Relaxed structures: R-3m Bi2GeTe4(0001) on Pnma MoO3(100)

5 cells of Bi2GeTe4(0001) on 6 of MoO3(100), with [10-10] along [001]; the film is strained by +4.0% and +2.1% in the plane and −3.0% along its normal. The learned potential PET-MAD placed the film on the substrate, for up to three pairs of terminations. DFT then relaxed up to 6 Å on each side of the interface, with the rest of the substrate held and the rest of the film rigid, and the same atoms of each slab alone.

The interface (20 Bi, 10 Ge, 36 Mo, 108 O and 40 Te atoms), relaxed in r2SCAN+rVV10:
214
Lattice="0 7.8029 0 -11.0606 -3.9015 0 0 0 60.48" pbc="T T F"
O -10.141 0.112 6.875
O -6.455 0.112 6.875
O -2.768 0.112 6.875
O -10.141 4.014 6.875
O -6.455 4.014 6.875
O -2.768 4.014 6.875
Mo -10.141 0.282 8.532
Mo -6.454 0.282 8.532
Mo -2.768 0.282 8.532
Mo -10.141 4.184 8.532
Mo -6.454 4.184 8.532
Mo -2.768 4.184 8.532
O -10.143 -1.886 8.748
O -6.456 -1.886 8.748
O -10.143 2.015 8.748
O -6.456 2.015 8.748
O -2.769 2.015 8.748
O -2.769 5.917 8.748
O -8.299 -0.015 9.073
O -4.612 -0.015 9.073
O -0.925 -0.015 9.073
O -8.299 3.886 9.073
O -4.612 3.886 9.073
O -0.925 3.886 9.073
O -10.143 0.001 10.91
O -6.456 0.001 10.91
O -2.77 0.001 10.91
O -10.143 3.903 10.91
O -6.456 3.903 10.91
O -2.77 3.903 10.91
O -8.3 -2.022 11.21
O -8.3 1.88 11.21
O -4.614 1.88 11.21
O -0.927 1.88 11.21
O -4.614 5.781 11.21
O -0.927 5.781 11.21
Mo -8.297 -0.292 11.438
Mo -4.61 -0.292 11.438
Mo -0.923 -0.292 11.438
Mo -8.297 3.609 11.438
Mo -4.61 3.609 11.438
Mo -0.923 3.609 11.438
O -8.296 -0.134 13.102
O -4.609 -0.134 13.102
O -0.922 -0.134 13.102
O -8.296 3.767 13.102
O -4.609 3.767 13.102
O -0.922 3.767 13.102
O -10.139 -2.085 13.697
O -6.452 -2.085 13.697
O -10.139 1.817 13.697
O -6.452 1.817 13.697
O -2.765 1.817 13.697
O -2.765 5.718 13.697
Mo -10.139 -2.25 15.363
Mo -6.452 -2.25 15.363
Mo -10.139 1.651 15.363
Mo -6.452 1.651 15.363
Mo -2.765 1.651 15.363
Mo -2.765 5.553 15.363
O -10.139 -0.082 15.586
O -6.452 -0.082 15.586
O -2.765 -0.082 15.586
O -10.139 3.819 15.586
O -6.452 3.819 15.586
O -2.765 3.819 15.586
O -8.296 -1.951 15.894
O -8.296 1.95 15.894
O -4.609 1.95 15.894
O -0.922 1.95 15.894
O -4.609 5.852 15.894
O -0.922 5.852 15.894
O -10.139 -1.95 17.714
O -6.452 -1.95 17.714
O -10.139 1.951 17.714
O -6.452 1.951 17.714
O -2.765 1.951 17.714
O -2.765 5.852 17.714
O -8.296 0.082 18.022
O -4.609 0.082 18.022
O -0.922 0.082 18.022
O -8.296 3.984 18.022
O -4.609 3.984 18.022
O -0.922 3.984 18.022
Mo -8.296 -1.651 18.245
Mo -8.296 2.25 18.245
Mo -4.609 2.25 18.245
Mo -0.922 2.25 18.245
Mo -4.609 6.152 18.245
Mo -0.922 6.152 18.245
O -8.296 -1.817 19.911
O -8.296 2.085 19.911
O -4.609 2.085 19.911
O -0.922 2.085 19.911
O -4.609 5.986 19.911
O -0.922 5.986 19.911
O -10.139 0.134 20.505
O -6.452 0.134 20.505
O -2.765 0.134 20.505
O -10.139 4.035 20.505
O -6.452 4.035 20.505
O -2.765 4.035 20.505
Mo -10.138 0.299 22.167
Mo -6.451 0.3 22.166
Mo -2.766 0.3 22.166
Mo -10.14 4.201 22.167
Mo -6.453 4.198 22.167
Mo -2.765 4.198 22.167
O -10.134 -1.872 22.387
O -6.452 -1.874 22.388
O -10.144 2.029 22.387
O -6.452 2.03 22.387
O -2.766 2.03 22.388
O -2.765 5.929 22.388
O -8.294 0.014 22.703
O -4.609 0.021 22.703
O -0.923 0.018 22.703
O -8.296 3.9 22.704
O -4.609 3.891 22.705
O -0.922 3.895 22.705
O -10.136 -0.016 24.516
O -6.449 -0.002 24.532
O -2.767 0 24.535
O -10.142 3.889 24.519
O -6.453 3.875 24.515
O -2.765 3.874 24.515
O -8.289 -2.031 24.805
O -4.609 5.773 24.753
O -0.93 5.773 24.784
O -8.304 1.87 24.899
O -0.917 1.871 24.924
O -4.611 1.871 24.966
Mo -8.292 -0.295 25.053
Mo -4.608 -0.306 25.061
Mo -0.923 -0.299 25.055
Mo -8.299 3.621 25.052
Mo -4.609 3.627 25.057
Mo -0.918 3.624 25.054
O -4.61 -0.273 26.735
O -8.299 -0.187 26.725
O -0.916 -0.218 26.728
O -8.304 3.842 26.713
O -4.611 3.918 26.708
O -0.912 3.87 26.711
Te -6.883 -2.051 29.207
Te -9.149 1.849 29.223
Te -4.7 1.846 29.234
Te -0.246 1.848 29.228
Te -2.501 5.753 29.202
Bi -9.109 -0.732 30.873
Bi -4.692 -0.738 30.87
Bi -6.911 3.178 30.878
Bi -2.48 3.179 30.878
Bi -0.28 7.069 30.872
Te -6.906 0.57 32.944
Te -2.485 0.573 32.945
Te -9.123 4.46 32.938
Te -4.696 4.451 32.935
Te -0.268 4.457 32.937
Ge -6.904 -2.023 34.526
Ge -9.116 1.879 34.526
Ge -4.691 1.879 34.526
Ge -0.267 1.879 34.526
Ge -2.479 5.78 34.526
Te -9.12 -0.735 36.158
Te -4.696 -0.735 36.158
Te -6.908 3.167 36.158
Te -2.484 3.167 36.158
Te -0.272 7.068 36.158
Bi -6.906 0.582 38.179
Bi -2.482 0.582 38.179
Bi -9.118 4.483 38.179
Bi -4.694 4.483 38.179
Bi -0.27 4.483 38.179
Te -6.908 -2.014 39.852
Te -9.12 1.888 39.852
Te -4.696 1.888 39.852
Te -0.271 1.888 39.852
Te -2.484 5.789 39.852
Te -9.12 -0.755 42.859
Te -4.696 -0.755 42.859
Te -6.908 3.146 42.859
Te -2.483 3.146 42.859
Te -0.271 7.048 42.859
Bi -6.906 0.564 44.535
Bi -2.482 0.564 44.535
Bi -9.118 4.465 44.535
Bi -4.694 4.465 44.535
Bi -0.27 4.465 44.535
Te -6.908 -2.041 46.559
Te -9.12 1.861 46.559
Te -4.696 1.861 46.559
Te -0.272 1.861 46.559
Te -2.484 5.762 46.559
Ge -9.116 -0.722 48.192
Ge -4.691 -0.722 48.192
Ge -6.904 3.179 48.192
Ge -2.479 3.179 48.192
Ge -0.267 7.081 48.192
Te -6.906 0.585 49.833
Te -2.482 0.585 49.833
Te -9.118 4.486 49.833
Te -4.694 4.486 49.833
Te -0.27 4.486 49.833
Bi -6.899 -1.991 51.884
Bi -9.111 1.91 51.884
Bi -4.687 1.91 51.884
Bi -0.263 1.91 51.884
Bi -2.475 5.812 51.884
Te -9.116 -0.68 53.557
Te -4.692 -0.68 53.557
Te -6.904 3.221 53.557
Te -2.48 3.221 53.557
Te -0.268 7.122 53.557

The strained slab of R-3m Bi2GeTe4(0001) alone (20 Bi, 10 Ge and 40 Te atoms), relaxed in r2SCAN+rVV10:
70
Lattice="0 7.8029 0 -11.0606 -3.9015 0 0 0 38.4" pbc="T T F"
Te -6.907 -2.097 7.008
Te -9.117 1.801 7.004
Te -4.696 1.802 7.003
Te -0.272 1.801 7.004
Te -2.482 5.705 7.006
Bi -9.12 -0.775 8.677
Bi -4.693 -0.774 8.676
Bi -6.905 3.127 8.677
Bi -2.482 3.126 8.677
Bi -0.268 7.028 8.678
Te -6.91 0.532 10.725
Te -2.484 0.531 10.727
Te -9.122 4.433 10.726
Te -4.697 4.434 10.727
Te -0.274 4.433 10.725
Ge -6.905 -2.031 12.365
Ge -9.117 1.87 12.365
Ge -4.693 1.87 12.365
Ge -0.269 1.87 12.365
Ge -2.481 5.772 12.365
Te -9.122 -0.743 13.997
Te -4.698 -0.743 13.997
Te -6.91 3.158 13.997
Te -2.486 3.158 13.997
Te -0.274 7.059 13.997
Bi -6.908 0.573 16.018
Bi -2.484 0.573 16.018
Bi -9.12 4.475 16.018
Bi -4.696 4.475 16.018
Bi -0.272 4.475 16.018
Te -6.91 -2.022 17.691
Te -9.122 1.879 17.691
Te -4.697 1.879 17.691
Te -0.273 1.879 17.691
Te -2.485 5.781 17.691
Te -9.122 -0.764 20.698
Te -4.697 -0.764 20.698
Te -6.91 3.138 20.698
Te -2.485 3.137 20.698
Te -0.273 7.039 20.698
Bi -6.908 0.555 22.374
Bi -2.484 0.555 22.374
Bi -9.12 4.456 22.374
Bi -4.696 4.456 22.374
Bi -0.272 4.456 22.374
Te -6.91 -2.049 24.398
Te -9.122 1.852 24.398
Te -4.698 1.852 24.398
Te -0.274 1.852 24.398
Te -2.486 5.754 24.398
Ge -9.117 -0.731 26.031
Ge -4.693 -0.731 26.031
Ge -6.905 3.171 26.031
Ge -2.481 3.171 26.031
Ge -0.269 7.072 26.031
Te -6.908 0.576 27.673
Te -2.484 0.576 27.673
Te -9.12 4.478 27.673
Te -4.696 4.478 27.673
Te -0.272 4.478 27.673
Bi -6.901 -2 29.724
Bi -9.113 1.902 29.724
Bi -4.689 1.902 29.724
Bi -0.265 1.902 29.724
Bi -2.477 5.803 29.724
Te -9.118 -0.689 31.397
Te -4.694 -0.689 31.397
Te -6.906 3.212 31.397
Te -2.482 3.212 31.397
Te -0.269 7.114 31.397
